Relaxed point defects in Co2FeGe (Fm-3m)

Each is one defect in a periodic cell, named by the atoms that it adds and removes. Nearby atoms may have rearranged, and its site needn't be the most stable one. Unless it was free, the lattice is the bulk crystal's, which may come from another functional.

Cu in place of one Co atom (Co31CuFe16Ge16, net moment 94 μB), relaxed in r2SCAN:
64
Lattice="-5.7032 5.7032 -5.7032 5.7032 5.7032 -5.7032 5.7032 -5.7032 -5.7032" pbc="T T T"
Ge 5.697 5.697 -14.252
Co 4.279 4.279 -12.834
Co 7.127 4.274 -12.829
Co 4.274 7.127 -12.829
Fe 2.86 2.86 -11.415
Ge 5.702 2.851 -11.406
Fe 8.552 2.852 -11.407
Ge 2.851 5.702 -11.406
Fe 5.702 5.702 -11.404
Fe 2.852 8.552 -11.407
Cu 1.426 1.426 -9.981
Co 4.284 1.426 -9.981
Co 7.129 1.426 -9.981
Co 9.974 1.426 -9.981
Co 1.426 4.284 -9.981
Co 4.28 4.28 -9.978
Co 1.426 7.129 -9.981
Co 1.426 9.974 -9.981
Ge 5.702 0 -8.555
Fe 8.552 -0.001 -8.554
Fe 5.706 2.852 -8.554
Ge 0 5.702 -8.555
Fe 2.852 5.706 -8.554
Fe -0.001 8.552 -8.554
Fe 2.86 -0.009 -8.546
Fe -0.009 2.86 -8.546
Ge 2.857 2.857 -8.549
Co 4.279 -1.428 -7.127
Co 7.127 -1.423 -7.132
Co 1.426 1.426 -7.122
Co 4.28 1.428 -7.126
Co 7.129 1.426 -7.129
Co -1.428 4.279 -7.127
Co 1.428 4.28 -7.126
Co 4.276 4.276 -7.131
Co -1.423 7.127 -7.132
Co 1.426 7.129 -7.129
Ge 5.697 -2.846 -5.709
Ge 2.851 0 -5.704
Fe 5.702 0.002 -5.704
Ge 0 2.851 -5.704
Fe 2.852 2.852 -5.701
Ge 5.703 2.852 -5.703
Ge -2.846 5.697 -5.709
Fe 0.002 5.702 -5.704
Ge 2.852 5.703 -5.703
Fe 5.694 5.694 -5.712
Co 1.426 -1.426 -4.277
Co 4.274 -1.423 -4.28
Co -1.426 1.426 -4.277
Co 1.426 1.426 -4.277
Co 4.277 1.426 -4.277
Co -1.423 4.274 -4.28
Co 1.426 4.277 -4.277
Co 4.274 4.274 -4.275
Ge 2.852 -2.852 -2.852
Ge 0 0 -2.851
Fe 2.852 -0.001 -2.854
Ge -2.852 2.852 -2.852
Fe -0.001 2.852 -2.854
Ge 2.851 2.851 -2.851
Co 1.428 -1.429 -1.429
Co -1.429 1.428 -1.429
Co 1.426 1.426 -1.432

Cu in place of one Fe atom (Co32CuFe15Ge16, net moment 89 μB), relaxed in r2SCAN:
64
Lattice="-5.7032 5.7032 -5.7032 5.7032 5.7032 -5.7032 5.7032 -5.7032 -5.7032" pbc="T T T"
Co 4.245 4.242 -15.645
Ge 2.855 2.853 -14.255
Fe 5.707 2.855 -14.257
Fe 2.856 5.705 -14.257
Co 1.466 1.464 -12.867
Co 4.282 1.422 -12.825
Co 7.134 1.423 -12.826
Co 1.424 4.279 -12.826
Co 4.287 4.285 -12.83
Co 1.424 7.132 -12.826
Cu 0.004 0.002 -11.405
Ge 2.809 0.002 -11.405
Fe 5.709 0.002 -11.405
Ge 8.608 0.002 -11.405
Ge 0.003 2.807 -11.405
Fe 2.854 2.852 -11.405
Ge 5.708 2.853 -11.405
Fe 0.004 5.706 -11.405
Ge 2.855 5.706 -11.405
Ge 0.003 8.605 -11.405
Co 4.282 -1.418 -9.985
Co 7.134 -1.419 -9.984
Co 4.281 1.422 -9.985
Co 7.134 1.423 -9.984
Co -1.417 4.28 -9.985
Co 1.424 4.279 -9.984
Co 4.286 4.285 -9.979
Co -1.417 7.132 -9.985
Co 1.424 7.132 -9.984
Co 1.466 -1.46 -9.943
Co -1.459 1.465 -9.942
Co 1.465 1.463 -9.944
Fe 5.707 -2.85 -8.552
Ge 2.856 -2.848 -8.554
Ge 0.003 0.002 -8.601
Fe 2.854 0.002 -8.555
Ge 5.708 0.002 -8.554
Ge -2.847 2.854 -8.553
Fe 0.003 2.853 -8.555
Ge 2.855 2.853 -8.554
Fe 5.707 2.854 -8.553
Fe -2.849 5.705 -8.552
Ge 0.004 5.706 -8.554
Fe 2.856 5.705 -8.553
Co 4.244 -4.238 -7.165
Co -4.237 4.243 -7.164
Co 4.245 4.243 -7.164
Co 1.424 -1.419 -7.128
Co 4.287 -1.423 -7.122
Co -1.417 1.422 -7.128
Co 1.424 1.423 -7.128
Co 4.286 1.428 -7.122
Co -1.421 4.285 -7.122
Co 1.431 4.285 -7.122
Fe 2.857 -2.85 -5.702
Fe 0.005 0.003 -5.701
Ge 2.854 0.002 -5.701
Fe -2.849 2.855 -5.702
Ge 0.004 2.853 -5.702
Fe 2.856 2.854 -5.702
Co 1.424 -1.419 -4.275
Co -1.417 1.423 -4.276
Co 1.424 1.423 -4.275
Ge 0.003 0.002 -2.802

Cu in place of one Ge atom (Co32CuFe16Ge15, net moment 93 μB), relaxed in r2SCAN:
64
Lattice="-5.7032 5.7032 -5.7032 5.7032 5.7032 -5.7032 5.7032 -5.7032 -5.7032" pbc="T T T"
Co 4.28 4.278 -15.679
Ge 2.855 2.854 -14.256
Fe 5.707 2.854 -14.256
Fe 2.855 5.705 -14.256
Co 1.431 1.429 -12.834
Co 4.28 1.43 -12.834
Co 7.134 1.432 -12.832
Co 1.431 4.278 -12.834
Co 4.28 4.278 -12.834
Co 1.433 7.133 -12.832
Fe 0.004 0.002 -11.405
Ge 2.855 0.004 -11.404
Fe 5.707 0.002 -11.405
Ge 0.005 2.854 -11.404
Ge 5.706 2.854 -11.404
Fe 0.004 5.705 -11.405
Ge 2.856 5.704 -11.404
Ge 0.003 8.557 -11.406
Fe 2.855 2.854 -11.349
Co 1.431 -1.427 -9.978
Co 4.28 -1.427 -9.978
Co 7.134 -1.425 -9.976
Co -1.426 1.429 -9.978
Co 1.414 1.413 -9.994
Co 4.297 1.412 -9.995
Co 7.136 1.429 -9.978
Co -1.426 4.278 -9.978
Co 1.414 4.295 -9.995
Co 4.297 4.295 -9.995
Co -1.423 7.133 -9.976
Co 1.431 7.135 -9.978
Ge 2.855 -2.849 -8.553
Fe 5.707 -2.849 -8.553
Ge 0.005 0.004 -8.553
Ge 5.706 0.003 -8.553
Fe 2.855 0.058 -8.553
Ge -2.848 2.854 -8.553
Fe 0.06 2.854 -8.553
Cu 2.856 2.854 -8.553
Fe 5.651 2.854 -8.553
Fe 2.855 5.649 -8.553
Fe -2.848 5.705 -8.553
Ge 0.005 5.704 -8.553
Co 4.28 -4.272 -7.129
Co 1.431 -1.427 -7.129
Co 4.28 -1.427 -7.129
Co -1.426 1.429 -7.129
Co 1.414 1.412 -7.112
Co 4.297 1.412 -7.112
Co -4.27 4.278 -7.129
Co -1.426 4.278 -7.129
Co 1.414 4.295 -7.112
Co 4.297 4.295 -7.112
Fe 2.855 2.854 -5.758
Fe 2.855 -2.849 -5.702
Fe 0.004 0.002 -5.702
Ge 2.856 0.003 -5.703
Fe -2.848 2.854 -5.702
Ge 0.005 2.854 -5.703
Ge 2.855 5.704 -5.703
Co 1.433 -1.425 -4.274
Co -1.423 1.432 -4.274
Co 1.431 1.429 -4.272
Ge 0.003 0.001 -2.85
